Relaxed point defects in In4PSb3 (I-42m)

Each is one defect in a periodic cell, named by the atoms that it adds and removes. Nearby atoms may have rearranged, and its site needn't be the most stable one. Unless it was free, the lattice is the bulk crystal's, which may come from another functional.

One P vacancy (In24P5Sb18, charge -3), relaxed in r2SCAN+rVV10:
47
Lattice="3.1804 -9.5413 -6.3452 3.1804 9.5413 -6.3452 9.5413 -3.1804 6.3452" pbc="T T T"
Sb 6.24 -3.058 -9.622
In 4.705 -4.693 -7.877
In 8.086 -1.763 -7.925
In 4.63 1.742 -7.907
Sb 6.371 -0.012 -6.414
P 9.524 3.162 -6.354
P 3.194 -3.228 -6.323
P 9.576 -3.18 -6.339
Sb 6.298 -6.421 -6.236
In 4.426 -8.575 -5.162
In 14.643 -4.124 -5.094
In 8.091 -4.691 -4.861
In 4.71 -1.721 -4.872
In 4.644 4.799 -4.883
In 11.069 -1.671 -4.81
In 8.007 1.699 -4.848
Sb 3.294 -6.524 -3.284
Sb 6.349 -9.497 -3.178
Sb 6.388 -3.205 -3.159
Sb 3.229 -0.003 -3.227
Sb 9.547 0.057 -3.158
Sb 6.329 3.248 -3.202
Sb 9.55 -6.385 -3.122
Sb 12.697 -3.24 -3.138
In 7.882 -7.927 -1.453
In 4.797 -4.906 -1.541
In 7.85 -1.466 -1.484
In 4.837 1.552 -1.514
In 11.218 1.61 -1.477
In 7.897 4.832 -1.47
In 11.223 -4.874 -1.416
In 1.199 -0.923 -1.429
Sb 3.028 -3.009 -0.171
Sb 9.714 -9.714 -0.066
P 6.338 0.026 -0.004
P 12.723 0.061 -0.026
Sb 9.516 -3.159 0.082
Sb 9.608 3.263 0.187
In 4.804 -1.485 1.474
In 11.274 -1.397 1.543
In 7.862 1.435 1.547
In 11.255 -7.922 1.552
In 7.809 -4.946 1.556
Sb 6.328 -3.178 3.139
Sb 9.641 -6.284 3.222
Sb 9.467 -0.129 3.303
In 8.33 -2.292 4.986

One P vacancy (In24P5Sb18, charge +1), loosely relaxed in r2SCAN+rVV10:
47
Lattice="3.1804 -9.5413 -6.3452 3.1804 9.5413 -6.3452 9.5413 -3.1804 6.3452" pbc="T T T"
Sb 6.343 -3.126 -9.599
Sb 6.31 3.161 -9.562
Sb 9.507 -0.054 -9.545
In 4.626 -4.624 -7.919
In 4.633 1.682 -7.853
In 8.027 -1.733 -7.841
Sb 6.3 -6.364 -6.387
P 9.535 -3.201 -6.355
Sb 6.337 -0.002 -6.33
P 3.192 3.185 -6.346
P 9.53 3.174 -6.337
In 14.609 -4.454 -5.025
In 4.571 -8.15 -4.924
In 11.012 -1.684 -4.855
In 8.045 -4.669 -4.85
In 4.636 -1.71 -4.819
In 8.052 1.696 -4.835
In 4.682 4.673 -4.844
Sb 12.763 -3.177 -3.26
Sb 9.536 -6.359 -3.181
Sb 6.365 -3.174 -3.175
Sb 9.546 0.009 -3.174
Sb 6.36 3.177 -3.165
Sb 3.13 -0.02 -3.116
Sb 9.575 6.354 -3.12
In 7.806 -7.84 -1.557
In 4.888 -4.913 -1.566
In 11.259 -4.854 -1.547
In 7.862 -1.482 -1.498
In 4.866 1.481 -1.512
In 11.24 1.487 -1.498
In 7.857 4.85 -1.488
In 1.335 -1.341 -1.357
In 11.373 -11.416 -1.343
Sb 9.566 -9.564 -0.031
P 12.718 -6.33 -0.029
Sb 3.16 -3.152 -0.023
Sb 9.568 -3.173 -0.004
P 6.378 0.011 -0.009
Sb 9.608 3.21 0.05
In 11.236 -7.811 1.47
In 7.857 -4.89 1.514
In 4.91 -1.487 1.492
In 11.272 -1.467 1.52
In 7.847 1.459 1.548
Sb 9.566 -6.335 3.223
Sb 9.524 -0.083 3.228

One P vacancy (In24P5Sb18, charge -1), loosely relaxed in r2SCAN+rVV10:
47
Lattice="3.1804 -9.5413 -6.3452 3.1804 9.5413 -6.3452 9.5413 -3.1804 6.3452" pbc="T T T"
Sb 6.229 -3.001 -9.764
In 4.653 -4.594 -7.97
In 8.01 -1.715 -7.961
In 4.631 1.683 -7.939
Sb 6.398 -6.239 -6.391
P 9.561 -3.142 -6.427
Sb 6.337 -0.007 -6.385
P 3.188 -3.169 -6.349
P 9.564 3.18 -6.315
In 4.695 -8.336 -5.332
In 14.421 -4.333 -5.332
In 8.125 -4.603 -4.876
In 8.03 1.695 -4.866
In 4.61 4.698 -4.878
In 4.666 -1.701 -4.83
In 10.998 -1.661 -4.838
Sb 3.269 -6.563 -3.369
Sb 12.719 -3.238 -3.273
Sb 6.328 -9.5 -3.235
Sb 9.544 -6.355 -3.17
Sb 6.389 -3.18 -3.173
Sb 9.517 0.03 -3.158
Sb 6.327 3.198 -3.218
Sb 3.185 -0.002 -3.129
Sb 9.584 6.325 -3.105
In 4.889 -4.992 -1.621
In 7.834 -7.849 -1.523
In 11.246 -4.86 -1.497
In 7.832 -1.469 -1.459
In 4.889 1.525 -1.495
In 11.234 1.54 -1.505
In 7.851 4.8 -1.497
In 11.242 -11.6 -1.088
In 1.487 -1.067 -1.082
Sb 3.177 -3.204 -0.056
Sb 9.549 -3.169 0.03
P 6.317 -0.024 0.044
P 12.705 -0.014 -0.036
Sb 9.578 -9.498 0.058
Sb 9.485 3.088 0.105
In 11.282 -7.799 1.607
In 7.912 -4.929 1.587
In 4.857 -1.556 1.558
In 11.242 -1.452 1.565
In 7.812 1.338 1.641
Sb 9.694 -6.19 3.409
Sb 9.466 -0.202 3.395

One P vacancy (In24P5Sb18, charge -2, atomic moments summing to 0.5 μB), loosely relaxed in r2SCAN+rVV10:
47
Lattice="3.1804 -9.5413 -6.3452 3.1804 9.5413 -6.3452 9.5413 -3.1804 6.3452" pbc="T T T"
Sb 6.243 -3.018 -9.692
In 4.682 -4.645 -7.926
In 8.053 -1.723 -7.939
In 4.639 1.72 -7.914
P 9.571 -3.153 -6.381
Sb 6.354 -0.005 -6.388
Sb 6.333 -6.338 -6.298
P 3.194 -3.2 -6.341
P 9.545 3.163 -6.341
In 4.512 -8.473 -5.247
In 14.514 -4.216 -5.184
In 8.106 -4.646 -4.877
In 4.639 4.762 -4.884
In 4.686 -1.713 -4.847
In 11.037 -1.649 -4.83
In 8.015 1.708 -4.845
Sb 3.281 -6.534 -3.319
Sb 6.336 -9.495 -3.221
Sb 9.546 -6.369 -3.152
Sb 6.394 -3.192 -3.167
Sb 12.693 -3.217 -3.189
Sb 3.214 -0.001 -3.174
Sb 9.536 0.052 -3.157
Sb 6.324 3.233 -3.198
Sb 9.546 6.337 -3.161
In 4.846 -4.945 -1.577
In 7.858 -7.896 -1.496
In 11.23 -4.872 -1.457
In 7.85 -1.47 -1.474
In 4.861 1.541 -1.491
In 11.233 1.576 -1.487
In 7.878 4.822 -1.476
In 1.302 -0.994 -1.286
In 11.404 -11.778 -1.209
Sb 3.097 -3.088 -0.134
Sb 9.663 -9.629 -0.038
P 6.336 0.001 0.02
P 12.719 0.03 -0.022
Sb 9.539 -3.164 0.059
Sb 9.554 3.178 0.157
In 4.831 -1.52 1.509
In 11.262 -7.877 1.56
In 7.855 -4.941 1.561
In 11.268 -1.426 1.559
In 7.844 1.382 1.602
Sb 9.663 -6.251 3.288
Sb 9.472 -0.182 3.359

One P vacancy (In24P5Sb18, charge -4, atomic moments summing to 0.5 μB), relaxed in r2SCAN+rVV10:
47
Lattice="3.1804 -9.5413 -6.3452 3.1804 9.5413 -6.3452 9.5413 -3.1804 6.3452" pbc="T T T"
Sb 6.249 -3.113 -9.588
In 8.091 -1.743 -7.946
In 4.625 1.738 -7.931
In 4.72 -4.725 -7.848
P 9.596 -3.153 -6.365
Sb 6.363 -0.008 -6.417
P 3.206 -3.216 -6.333
P 9.53 3.18 -6.334
Sb 6.319 -6.438 -6.207
In 4.298 -8.503 -5.228
In 14.76 -4.245 -5.176
In 8.108 -4.669 -4.893
In 8.013 1.694 -4.85
In 4.647 4.755 -4.868
In 4.678 -1.683 -4.848
In 11.102 -1.665 -4.828
Sb 3.288 -6.483 -3.269
Sb 6.283 -9.455 -3.242
Sb 12.766 -3.27 -3.215
Sb 6.384 -3.205 -3.181
Sb 9.544 0.026 -3.166
Sb 6.337 3.222 -3.185
Sb 9.541 -6.37 -3.139
Sb 3.143 -0.063 -3.146
In 7.828 -7.906 -1.485
In 4.816 -4.901 -1.518
In 11.256 -4.863 -1.463
In 7.838 -1.481 -1.483
In 4.819 1.517 -1.513
In 11.213 1.587 -1.489
In 7.922 4.872 -1.515
In 1.115 -1.062 -1.252
In 11.594 -11.685 -1.224
Sb 9.661 -9.628 -0.093
Sb 3.08 -3.079 -0.132
P 6.323 0.003 -0.002
P 12.709 0.031 -0.02
Sb 9.532 -3.172 0.061
Sb 9.591 3.261 0.147
In 11.241 -7.9 1.539
In 4.803 -1.504 1.51
In 7.855 1.459 1.51
In 7.811 -4.914 1.58
In 11.269 -1.429 1.569
Sb 9.631 -6.296 3.219
Sb 6.415 -3.094 3.195
Sb 9.464 -0.08 3.263

One Sb vacancy (In24P6Sb17, charge +3), relaxed in r2SCAN+rVV10:
47
Lattice="3.1804 -9.5413 -6.3452 3.1804 9.5413 -6.3452 9.5413 -3.1804 6.3452" pbc="T T T"
Sb 6.299 -3.2 -9.508
In 4.306 2.042 -8.156
In 8.401 -2.045 -8.145
In 4.671 -4.748 -7.825
Sb 12.733 -0.052 -6.37
Sb 6.36 -6.425 -6.346
P 9.574 -3.259 -6.298
In 4.637 -8.111 -4.86
In 8.041 -4.741 -4.86
In 14.463 -4.624 -4.868
In 11.058 -1.722 -4.867
In 4.674 4.728 -4.884
In 4.289 -2.056 -4.554
In 8.422 2.067 -4.552
Sb 6.378 -9.486 -3.152
Sb 3.251 -6.367 -3.154
Sb 9.532 -6.376 -3.172
Sb 12.704 -3.257 -3.161
Sb 6.414 -3.184 -3.201
Sb 9.56 -0.049 -3.182
Sb 3.171 0.067 -3.206
Sb 6.293 3.181 -3.185
Sb 9.534 6.348 -3.173
In 11.25 -11.263 -1.539
In 7.892 -7.843 -1.46
In 11.179 -4.906 -1.476
In 4.881 -4.811 -1.471
In 1.482 -1.475 -1.537
In 7.798 -1.435 -1.495
In 4.906 1.434 -1.477
In 11.188 1.564 -1.513
In 7.876 4.826 -1.51
P 12.655 -6.46 -0.053
Sb 9.543 -3.133 -0.053
P 6.445 -6.268 -0.044
Sb 3.192 -3.115 0.001
P 6.372 0.01 0.033
P 12.662 0.083 0.023
Sb 9.534 3.191 0.054
In 11.196 -7.921 1.517
In 7.914 -4.798 1.508
In 4.903 -1.465 1.533
In 11.196 -1.457 1.467
In 7.847 1.479 1.54
Sb 9.551 -6.359 3.149
Sb 9.542 -0.014 3.166
P 9.551 -3.187 6.303

One Sb vacancy (In24P6Sb17, charge -3), relaxed in r2SCAN+rVV10:
47
Lattice="3.1804 -9.5413 -6.3452 3.1804 9.5413 -6.3452 9.5413 -3.1804 6.3452" pbc="T T T"
Sb 9.392 -0.122 -9.356
Sb 6.267 3.037 -9.371
Sb 6.527 -3.023 -9.314
In 4.681 -4.646 -7.915
In 7.784 -1.384 -7.12
In 4.986 1.455 -7.141
P 3.214 -3.211 -6.356
Sb 6.351 -6.384 -6.349
P 9.572 -3.194 -6.278
Sb 12.676 -0.014 -6.277
P 3.184 3.225 -6.295
In 4.993 -1.37 -5.562
In 7.725 1.432 -5.547
In 4.667 -8.071 -4.759
In 8.046 -4.649 -4.803
In 14.471 -4.661 -4.734
In 11.031 -1.767 -4.66
In 4.643 4.695 -4.727
Sb 6.246 -3.015 -3.392
Sb 3.314 -0.126 -3.371
Sb 9.387 0.118 -3.334
Sb 6.451 3.035 -3.312
Sb 9.546 -6.393 -3.19
Sb 9.526 6.348 -3.181
Sb 12.919 -3.074 -2.965
In 4.9 -4.822 -1.665
In 11.297 -4.908 -1.552
In 1.534 -1.455 -1.569
In 7.82 -1.483 -1.601
In 11.204 1.432 -1.556
In 4.839 1.467 -1.599
In 11.201 -11.248 -1.453
In 7.813 -7.868 -1.544
In 7.773 4.832 -1.537
P 6.339 -6.322 -0.101
Sb 9.554 -3.168 -0.062
Sb 3.179 -3.197 -0.021
P 0.029 -0.012 -0.001
P 6.314 -0.022 -0.028
Sb 9.578 3.209 0.021
In 7.825 -4.885 1.445
In 7.835 1.463 1.449
In 11.304 -7.891 1.545
In 4.804 -1.456 1.547
In 11.267 -1.485 1.535
Sb 9.543 -6.365 3.142
Sb 9.508 -0.027 3.172

One Sb vacancy (In24P6Sb17, charge +1), loosely relaxed in r2SCAN+rVV10:
47
Lattice="3.1804 -9.5413 -6.3452 3.1804 9.5413 -6.3452 9.5413 -3.1804 6.3452" pbc="T T T"
Sb 6.372 -3.129 -9.52
In 4.683 -4.641 -7.875
In 4.813 1.809 -7.907
In 8.094 -1.676 -7.843
P 9.468 3.138 -6.408
P 3.224 3.219 -6.411
Sb 6.289 6.32 -6.376
P 3.211 -9.449 -6.292
Sb 6.347 -6.33 -6.332
P 3.192 -3.269 -6.297
P 9.559 -3.167 -6.341
Sb 6.402 0.038 -6.346
In 14.433 -4.615 -4.855
In 4.639 -1.69 -4.881
In 8.068 -4.638 -4.846
In 11.042 -1.688 -4.842
In 8.071 1.704 -4.787
In 4.623 4.656 -4.804
In 4.493 -7.777 -4.703
Sb 6.287 -9.447 -3.194
Sb 9.58 -6.328 -3.183
Sb 6.261 -3.261 -3.198
Sb 12.785 -3.121 -3.152
Sb 9.507 -0.055 -3.153
Sb 3.169 0.002 -3.194
Sb 9.531 6.343 -3.194
Sb 6.324 3.175 -3.141
In 4.643 -5.052 -1.657
In 11.265 -11.253 -1.541
In 7.877 -7.826 -1.512
In 11.279 -4.889 -1.453
In 7.779 -1.558 -1.498
In 1.448 -1.454 -1.505
In 4.851 1.441 -1.483
In 11.219 1.498 -1.53
In 7.839 4.875 -1.5
Sb 9.603 -9.551 0.019
Sb 9.547 -3.193 0.002
P 6.351 -0.016 0.004
Sb 9.553 3.198 0.004
In 7.821 -4.93 1.436
In 4.834 -1.489 1.463
In 11.285 -1.465 1.453
In 7.851 1.477 1.502
In 11.466 -8.102 1.667
Sb 9.613 -6.436 3.124
Sb 9.579 0 3.133

One Sb vacancy (In24P6Sb17, charge -1), relaxed in r2SCAN+rVV10:
47
Lattice="3.1804 -9.5413 -6.3452 3.1804 9.5413 -6.3452 9.5413 -3.1804 6.3452" pbc="T T T"
Sb 6.404 -3.062 -9.515
In 4.737 -4.613 -7.905
In 8.124 -1.572 -7.832
In 5.192 2.115 -7.783
Sb 6.378 -6.354 -6.381
P 3.198 -3.243 -6.365
P 9.564 -3.127 -6.325
P 9.488 3.111 -6.332
P 3.268 3.214 -6.328
Sb 6.367 -0.034 -6.246
In 4.207 -7.537 -4.9
In 8.014 -4.606 -4.85
In 14.431 -4.538 -4.831
In 4.656 -1.811 -4.796
In 11.09 -1.683 -4.787
In 4.66 4.736 -4.787
In 8.13 1.597 -4.747
Sb 6.108 -9.262 -3.301
Sb 9.622 -6.254 -3.208
Sb 3.152 -0.047 -3.191
Sb 6.369 3.167 -3.175
Sb 6.101 -3.51 -3.061
Sb 12.986 -2.896 -3.053
Sb 9.492 -0.14 -3.033
In 11.151 -11.263 -1.594
In 7.82 -7.77 -1.596
In 4.343 -5.39 -1.474
In 11.387 -4.772 -1.516
In 7.681 -1.701 -1.462
In 1.39 -1.517 -1.546
In 4.867 1.443 -1.534
In 11.28 1.457 -1.497
In 7.829 4.888 -1.493
P 12.692 -12.648 -0.065
Sb 9.496 -9.52 -0.078
Sb 3.14 -3.166 -0.044
Sb 9.561 -3.224 0.043
P 6.34 -0.018 0.002
Sb 9.592 3.227 -0.001
In 11.646 -8.343 1.439
In 7.894 -5.027 1.503
In 11.294 -1.452 1.483
In 4.733 -1.388 1.493
In 7.865 1.497 1.479
Sb 9.748 -6.632 3.056
Sb 6.299 -3.208 3.067
Sb 9.561 0.009 3.154

One Sb vacancy (In24P6Sb17, charge -2, atomic moments summing to 0.6 μB), relaxed in r2SCAN+rVV10:
47
Lattice="3.1804 -9.5413 -6.3452 3.1804 9.5413 -6.3452 9.5413 -3.1804 6.3452" pbc="T T T"
Sb 6.405 -3.1 -9.524
In 5.098 2.197 -7.964
In 4.728 -4.623 -7.878
In 8.092 -1.575 -7.839
P 3.178 -9.446 -6.337
Sb 6.383 -6.352 -6.349
P 3.196 -3.258 -6.315
P 9.559 -3.127 -6.348
Sb 6.319 0.041 -6.345
P 9.502 3.144 -6.341
P 3.227 3.194 -6.329
In 4.228 -7.479 -4.776
In 8.028 -4.586 -4.849
In 14.425 -4.554 -4.815
In 4.692 -1.753 -4.829
In 11.077 -1.72 -4.779
In 8.109 1.614 -4.806
In 4.671 4.722 -4.84
Sb 6.138 -9.303 -3.295
Sb 9.58 -6.284 -3.183
Sb 3.151 -0.047 -3.174
Sb 6.364 3.162 -3.188
Sb 6.168 -3.409 -3.085
Sb 9.509 -0.092 -3.076
Sb 12.916 -2.981 -3.037
In 4.431 -5.462 -1.703
In 11.166 -11.274 -1.539
In 7.81 -7.808 -1.548
In 11.353 -4.84 -1.492
In 7.727 -1.635 -1.486
In 1.417 -1.509 -1.475
In 4.865 1.455 -1.528
In 11.275 1.471 -1.488
In 7.826 4.884 -1.509
Sb 3.207 -3.242 -0.113
Sb 9.508 -9.535 -0.026
Sb 9.559 -3.218 0.037
P 6.342 -0.017 0.009
Sb 9.573 3.225 0.009
In 11.639 -8.361 1.533
In 7.903 -5.021 1.51
In 11.272 -1.455 1.51
In 4.73 -1.437 1.469
In 7.847 1.495 1.504
Sb 9.752 -6.591 3.098
Sb 6.321 -3.203 3.092
Sb 9.539 0.005 3.184

One In vacancy (In23P6Sb18, charge -3), loosely relaxed in r2SCAN+rVV10:
47
Lattice="3.1804 -9.5413 -6.3452 3.1804 9.5413 -6.3452 9.5413 -3.1804 6.3452" pbc="T T T"
Sb 6.354 -3.183 -9.475
In 8.183 -1.617 -7.961
In 4.76 1.837 -7.959
In 4.765 -4.733 -7.72
P 9.564 -3.162 -6.383
Sb 6.353 -0.005 -6.409
P 3.19 3.187 -6.364
P 9.507 3.154 -6.401
P 3.195 -3.183 -6.324
P 3.311 -9.434 -6.198
Sb 6.161 -6.511 -5.999
In 8.028 -4.67 -4.944
In 14.49 -4.617 -4.872
In 8.025 1.687 -4.861
In 4.678 -1.676 -4.822
In 11.06 -1.711 -4.849
In 4.656 4.695 -4.838
Sb 3.417 -6.625 -3.477
Sb 6.108 -9.331 -3.435
Sb 9.498 -6.336 -3.164
Sb 6.365 -3.211 -3.17
Sb 12.754 -3.18 -3.155
Sb 9.531 -0.011 -3.181
Sb 6.312 3.148 -3.151
Sb 3.185 0.005 -3.12
In 7.748 -7.969 -1.6
In 4.749 -4.981 -1.62
In 11.257 -4.902 -1.506
In 7.805 -1.475 -1.493
In 11.23 1.5 -1.511
In 7.851 4.867 -1.535
In 11.303 -11.331 -1.425
In 1.395 -1.435 -1.434
In 4.765 1.584 -1.347
Sb 9.555 -9.526 -0.028
Sb 3.197 -3.184 -0.033
Sb 9.547 -3.176 0.004
P 6.344 0.014 0.027
Sb 9.54 3.188 0.033
In 7.804 -4.911 1.475
In 11.257 -1.47 1.534
In 11.328 -7.916 1.584
In 4.795 -1.409 1.59
In 7.835 1.479 1.56
Sb 9.558 -6.357 3.154
Sb 6.374 -3.159 3.162
Sb 9.558 0.002 3.23

One In vacancy (In23P6Sb18, charge -2, atomic moments summing to 0.5 μB), loosely relaxed in r2SCAN+rVV10:
47
Lattice="3.1804 -9.5413 -6.3452 3.1804 9.5413 -6.3452 9.5413 -3.1804 6.3452" pbc="T T T"
Sb 6.343 -3.192 -9.477
In 8.13 -1.614 -7.95
In 4.746 1.798 -7.934
In 4.765 -4.744 -7.72
P 9.566 -3.149 -6.401
Sb 6.341 -0.011 -6.376
P 3.194 3.192 -6.366
P 9.515 3.165 -6.369
P 3.202 -3.194 -6.314
P 3.301 -9.44 -6.193
Sb 6.192 -6.519 -6.007
In 8.034 -4.658 -4.964
In 14.478 -4.624 -4.879
In 8.023 1.687 -4.851
In 4.667 -1.682 -4.801
In 11.049 -1.713 -4.848
In 4.656 4.689 -4.834
Sb 6.108 -9.314 -3.397
Sb 3.416 -6.634 -3.404
Sb 9.51 -6.32 -3.171
Sb 6.38 -3.207 -3.171
Sb 12.749 -3.186 -3.158
Sb 9.529 -0.012 -3.179
Sb 6.311 3.149 -3.15
Sb 3.181 0.012 -3.114
In 7.757 -7.911 -1.595
In 4.798 -4.966 -1.605
In 11.262 -4.902 -1.502
In 7.81 -1.475 -1.494
In 11.226 1.492 -1.513
In 7.848 4.866 -1.544
In 11.312 -11.334 -1.446
In 1.389 -1.427 -1.448
In 4.773 1.582 -1.36
Sb 9.54 -9.547 -0.046
Sb 3.175 -3.194 -0.048
Sb 9.555 -3.169 0.002
P 6.349 0.021 0.027
Sb 9.539 3.187 0.025
In 11.316 -7.94 1.536
In 7.826 -4.895 1.471
In 11.267 -1.468 1.528
In 4.783 -1.413 1.526
In 7.842 1.484 1.558
Sb 9.568 -6.378 3.159
Sb 6.356 -3.145 3.159
Sb 9.566 0.002 3.226

One interstitial P atom (In24P7Sb18, charge -1), loosely relaxed in r2SCAN+rVV10:
49
Lattice="3.1804 -9.5413 -6.3452 3.1804 9.5413 -6.3452 9.5413 -3.1804 6.3452" pbc="T T T"
Sb 6.521 -3.131 -9.466
Sb 9.545 -0.013 -9.461
Sb 6.381 3.157 -9.515
In 4.73 -4.616 -7.914
In 4.847 1.44 -7.894
In 8.152 -1.713 -7.725
Sb 6.394 -6.331 -6.357
P 3.242 -3.195 -6.361
P 3.386 2.88 -6.389
Sb 12.757 -0.037 -6.322
P 9.492 3.15 -6.277
Sb 6.246 6.241 -6.318
Sb 6.494 -0.06 -6.214
P 9.559 -3.068 -6.123
In 14.662 -4.681 -4.988
In 4.733 -8.03 -4.824
In 8.029 -4.635 -4.776
In 4.654 -1.692 -4.809
In 4.572 4.509 -4.814
In 8.075 1.727 -4.652
In 11.076 -1.615 -4.635
Sb 12.832 -3.339 -3.278
Sb 3.183 0.06 -3.199
Sb 9.444 -6.347 -3.062
Sb 6.337 -3.156 -3.11
Sb 6.355 3.281 -3.074
Sb 9.557 6.353 -3.088
Sb 9.668 0.129 -2.945
In 11.344 -11.122 -1.605
In 4.867 -4.895 -1.462
In 11.29 -4.907 -1.516
In 1.559 -1.457 -1.518
In 4.903 1.468 -1.487
In 7.812 -7.872 -1.391
In 7.85 -1.448 -1.448
In 11.704 1.457 -1.412
In 7.771 5.079 -1.329
Sb 8.701 2.609 -0.648
P 0.106 0.105 -0.086
Sb 9.532 -3.228 -0.007
P 6.138 -0.207 0.035
P 10.826 2.532 0.707
In 11.298 -7.857 1.464
In 7.802 -4.898 1.536
In 11.199 -1.473 1.455
In 7.458 1.415 1.516
In 4.733 -1.659 1.575
Sb 9.539 0.166 3.016
Sb 9.642 -6.321 3.107

One interstitial P atom (In24P7Sb18, charge -3), loosely relaxed in r2SCAN+rVV10:
49
Lattice="3.1804 -9.5413 -6.3452 3.1804 9.5413 -6.3452 9.5413 -3.1804 6.3452" pbc="T T T"
Sb 6.223 -3.205 -9.585
Sb 6.372 3.18 -9.495
In 4.573 -4.801 -7.898
In 8.053 -1.817 -7.949
In 4.803 1.543 -7.816
Sb 6.517 -6.245 -6.405
P 3.425 -9.319 -6.283
P 3.207 -3.227 -6.342
Sb 6.489 -0.103 -6.312
Sb 12.802 -0.039 -6.286
P 3.361 2.932 -6.266
P 9.445 -3.097 -6.22
P 9.552 3.2 -6.25
Sb 6.361 6.402 -6.181
In 4.901 -7.871 -4.808
In 14.569 -4.346 -4.821
In 4.637 -1.691 -4.844
In 11.037 -1.667 -4.795
In 8.053 1.734 -4.781
In 4.626 4.632 -4.811
In 8.037 -4.586 -4.66
Sb 3.064 -0.055 -3.201
Sb 6.412 -9.513 -3.112
Sb 9.528 -6.441 -3.148
Sb 6.216 -3.209 -3.075
Sb 12.674 -3.2 -3.082
Sb 9.498 -0.034 -3.133
Sb 6.41 3.275 -3.129
Sb 12.627 3.109 -3.013
Sb 9.299 6.284 -2.939
In 4.85 1.452 -1.67
In 11.304 -11.311 -1.55
In 7.809 -1.553 -1.473
In 7.876 -7.843 -1.356
In 11.19 -4.954 -1.45
In 1.47 -1.524 -1.393
In 11.313 1.125 -1.355
In 4.782 -4.908 -1.349
Sb 10.241 4.112 -0.736
In 7.46 4.334 -0.66
P 6.273 -0.025 -0.114
Sb 9.519 -3.223 0.065
P 10.195 2.012 0.738
In 7.632 1.925 0.868
In 11.211 -7.764 1.587
In 5.034 -1.426 1.611
In 11.133 -1.419 1.598
In 7.752 -4.783 1.702
Sb 9.281 0.084 3.072

One interstitial P atom (In24P7Sb18, charge +2, atomic moments summing to 0.5 μB), relaxed in r2SCAN+rVV10:
49
Lattice="3.1804 -9.5413 -6.3452 3.1804 9.5413 -6.3452 9.5413 -3.1804 6.3452" pbc="T T T"
Sb 6.265 -3.237 -9.648
Sb 9.47 -0.084 -9.483
In 4.683 1.665 -7.888
In 7.918 -1.674 -7.77
In 4.798 -4.835 -7.544
P 3.225 3.134 -6.384
P 3.215 -3.24 -6.305
P 9.509 -3.13 -6.34
Sb 6.316 0.046 -6.261
Sb 12.666 0.104 -6.278
Sb 6.309 6.358 -6.346
Sb 6.563 -6.496 -6.216
In 14.544 -4.363 -4.987
In 4.686 4.582 -4.868
In 4.684 -8.038 -4.768
In 8.12 -4.611 -4.791
In 4.642 -1.707 -4.808
In 10.982 -1.651 -4.826
In 8.083 1.747 -4.807
P 13.266 -6.916 -3.704
Sb 9.475 -6.429 -3.167
Sb 3.176 -6.347 -3.162
Sb 6.336 -3.213 -3.187
Sb 12.713 -3.173 -3.225
Sb 3.14 0.014 -3.22
Sb 9.524 0.028 -3.133
Sb 6.405 3.214 -3.113
Sb 12.689 3.22 -3.139
In 11.384 -5.075 -1.647
In 4.908 1.404 -1.587
In 11.171 -11.031 -1.488
In 7.724 -7.858 -1.482
In 4.854 -4.868 -1.485
In 7.885 -1.585 -1.535
In 1.491 -1.455 -1.524
In 11.297 1.441 -1.492
In 7.856 4.988 -1.464
Sb 9.627 -3.299 -0.131
P 6.271 -0.187 -0.099
P 0.105 0.214 -0.146
P 6.336 -6.318 0.018
Sb 9.601 3.152 0.073
In 11.254 -1.549 1.356
In 7.563 1.374 1.387
In 7.884 -4.851 1.466
In 4.815 -1.555 1.548
In 11.225 -7.801 1.584
Sb 9.637 0.086 3.019
Sb 6.448 -3.143 3.182

One interstitial P atom (In24P7Sb18, charge -2, atomic moments summing to 0.5 μB), loosely relaxed in r2SCAN+rVV10:
49
Lattice="3.1804 -9.5413 -6.3452 3.1804 9.5413 -6.3452 9.5413 -3.1804 6.3452" pbc="T T T"
Sb 6.206 -3.189 -9.597
Sb 6.373 3.176 -9.489
In 4.547 -4.769 -7.907
In 8.029 -1.8 -7.95
In 4.819 1.536 -7.807
Sb 6.486 -6.239 -6.419
P 3.419 -9.33 -6.289
P 3.178 -3.217 -6.334
Sb 6.489 -0.102 -6.289
P 9.585 3.182 -6.279
P 9.436 -3.079 -6.232
P 3.383 2.911 -6.235
Sb 6.375 6.373 -6.196
In 4.88 -7.866 -4.817
In 14.545 -4.322 -4.813
In 4.621 -1.685 -4.839
In 11.031 -1.647 -4.797
In 8.083 1.734 -4.784
In 4.625 4.644 -4.794
In 7.996 -4.55 -4.704
Sb 9.544 -6.368 -3.22
Sb 3.055 -0.061 -3.18
Sb 6.391 -9.516 -3.132
Sb 6.21 -3.191 -3.072
Sb 12.668 -3.173 -3.078
Sb 9.502 -0.031 -3.114
Sb 6.38 3.22 -3.127
Sb 12.619 3.095 -2.987
Sb 9.293 6.282 -2.947
In 4.829 1.429 -1.629
In 11.277 -11.322 -1.518
In 11.189 -4.93 -1.452
In 7.808 -1.55 -1.465
In 7.903 -7.854 -1.435
In 4.809 -4.925 -1.365
In 1.473 -1.537 -1.385
In 11.337 1.079 -1.338
In 7.516 4.468 -0.832
Sb 10.243 4.094 -0.738
P 6.294 -0.008 -0.084
Sb 9.615 -9.56 0.054
Sb 9.495 -3.231 0.085
P 10.262 2.026 0.766
In 7.749 1.82 0.994
In 11.208 -7.773 1.607
In 4.994 -1.436 1.601
In 11.132 -1.433 1.6
In 7.745 -4.824 1.711
Sb 9.272 0.048 3.094
